Relaxed surfaces of Ru2NbGe (I4/mmm)

Miller indices refer to the conventional cell with roughly a = 4.2 Å, c = 6.8 Å. A slab's termination, or an adsorbate's site, needn't be the most stable one. Unless it was free, the lattice is the bulk crystal's, which may come from another functional.

A (112) slab (7 Ge, 7 Nb and 14 Ru atoms), relaxed in r2SCAN:
28
Lattice="4.497 0 0 0 5.8728 0 0 0 28.1238" pbc="T T F"
Ge 0.423 2.936 7.297
Nb 0.43 0 7.44
Ru 2.66 1.508 7.561
Ru 2.66 4.365 7.561
Ge 2.691 0 9.597
Ru 0.432 1.458 9.607
Nb 2.692 2.936 9.594
Ru 0.432 4.415 9.607
Ru 2.761 1.461 11.776
Ge 0.544 2.936 11.822
Ru 2.761 4.411 11.776
Nb 0.542 0 11.884
Ge 3.242 0 14.062
Ru 0.993 1.477 14.062
Nb 3.242 2.936 14.062
Ru 0.993 4.396 14.062
Nb 1.444 0 16.24
Ru 3.722 1.461 16.348
Ge 1.443 2.936 16.302
Ru 3.722 4.411 16.348
Ge 3.793 0 18.527
Ru 1.554 1.458 18.517
Nb 3.791 2.936 18.53
Ru 1.554 4.415 18.517
Ru 3.823 1.508 20.563
Ru 3.823 4.365 20.563
Nb 1.556 0 20.683
Ge 1.564 2.936 20.827

A (213) slab (16 Ge, 16 Nb and 32 Ru atoms), relaxed in r2SCAN:
64
Lattice="4.497 0 0 -0.6621 18.1713 0 0 0 26.2804" pbc="T T F"
Ge 2.704 17.71 7.619
Ru 2.875 9.914 8.028
Ru 1.093 0.805 8.097
Nb 3.305 2.281 8.186
Nb 0.627 11.273 8.18
Ru 1.003 3.676 8.731
Ru 2.823 12.738 8.721
Ge 0.56 14.099 8.736
Ge 3.199 5.106 8.778
Ru 2.748 15.627 9.324
Ru 0.877 6.444 9.38
Nb 3.075 7.895 9.439
Nb 0.479 16.921 9.37
Ru 0.758 9.332 9.889
Ru 3.348 0.333 10.037
Ge 1.065 1.709 10.349
Ge 2.976 10.744 10.312
Ru 3.258 3.146 10.711
Ru 0.643 12.187 10.662
Nb 2.86 13.631 10.948
Nb 0.976 4.592 11.004
Ru 3.179 5.99 11.445
Ru 0.571 15.037 11.375
Ge 0.876 7.421 11.701
Ge 2.774 16.508 11.677
Ru 3.056 8.831 12.08
Ru 0.469 17.927 12.053
Nb 0.762 10.24 12.351
Nb 3.344 1.205 12.472
Ru 1.063 2.603 12.814
Ru 2.966 11.682 12.771
Ge 0.654 13.123 13.118
Ge 3.249 4.085 13.163
Ru 0.938 5.526 13.509
Ru 2.84 14.604 13.466
Nb 0.56 16.003 13.808
Nb 3.142 6.968 13.929
Ru 0.847 8.377 14.201
Ru 2.773 17.452 14.227
Ge 1.13 0.699 14.604
Ge 3.028 9.787 14.579
Ru 0.725 11.218 14.835
Ru 3.333 2.17 14.905
Nb 1.043 3.577 15.332
Nb 2.928 12.616 15.276
Ru 3.26 5.021 15.618
Ru 0.646 14.061 15.569
Ge 2.839 15.498 15.931
Ge 0.928 6.463 15.968
Ru 0.555 16.874 16.243
Ru 3.146 7.876 16.391
Nb 0.829 9.313 16.842
Nb 3.425 0.286 16.91
Ru 3.027 10.764 16.901
Ru 1.156 1.581 16.956
Ge 3.343 3.109 17.545
Ge 0.705 12.102 17.502
Ru 2.9 13.532 17.549
Ru 1.081 4.47 17.56
Nb 3.277 5.934 18.1
Nb 0.598 14.927 18.094
Ru 2.811 16.403 18.183
Ru 1.028 7.294 18.252
Ge 0.538 17.669 18.661

A (102) slab (8 Ge, 8 Nb and 16 Ru atoms), relaxed in r2SCAN:
32
Lattice="4.1527 0 0 0 10.7415 0 0 0 23.9971" pbc="T T F"
Nb 2.076 0.935 7.502
Ge 2.076 6.271 7.63
Ru 2.076 3.636 7.676
Ru 2.076 8.91 7.729
Ru 0 1.803 8.623
Ge 0 9.917 8.553
Nb 0 4.611 8.687
Ru 0 7.168 8.874
Ru 2.076 0.254 9.983
Ge 2.076 2.985 10.056
Nb 2.076 8.276 10.053
Ru 2.076 5.619 10.272
Nb 0 1.215 11.236
Ru 0 9.26 11.303
Ru 0 3.862 11.38
Ge 0 6.566 11.376
Ru 2.076 2.121 12.617
Ge 2.076 10.159 12.621
Ru 2.076 7.465 12.694
Nb 2.076 4.768 12.761
Ru 0 0.363 13.725
Ge 0 2.998 13.941
Nb 0 8.448 13.944
Ru 0 5.729 14.014
Ru 2.076 9.556 15.124
Nb 2.076 1.372 15.31
Ru 2.076 4.18 15.374
Ge 2.076 6.808 15.444
Ru 0 2.347 16.321
Ru 0 7.814 16.268
Ge 0 10.454 16.367
Nb 0 5.048 16.495

A (101) slab (8 Ge, 8 Nb and 16 Ru atoms), relaxed in r2SCAN:
32
Lattice="4.497 0 0 -0.6621 7.3671 0 0 0 28.9631" pbc="T T F"
Ge 2.614 5.817 7.603
Ru 2.618 3.363 8.474
Ru 0.328 6.852 8.53
Nb 0.372 4.411 8.93
Nb 3.171 0.807 9.079
Ru 0.789 1.927 10.141
Ru 2.602 5.67 10.163
Ge 2.966 3.13 10.907
Ge 0.336 6.855 10.955
Ru 0.477 4.433 11.789
Ru 3.157 0.698 11.873
Nb 0.845 1.947 12.648
Nb 2.719 5.568 12.695
Ru 3.037 3.096 13.619
Ru 0.433 6.804 13.609
Ge 3.25 0.653 14.5
Ge 0.654 4.337 14.463
Ru 0.867 1.895 15.344
Ru 2.808 5.554 15.354
Nb 3.059 3.043 16.315
Nb 0.523 6.79 16.268
Ru 0.747 4.293 17.09
Ru 3.427 0.557 17.174
Ge 2.905 5.503 18.008
Ge 0.937 1.861 18.056
Ru 3.115 3.063 18.823
Ru 0.64 6.688 18.8
Nb 0.733 4.183 19.884
Nb 3.532 0.579 20.033
Ru 2.914 5.505 20.433
Ru 1.285 1.627 20.489
Ge 0.628 6.541 21.36
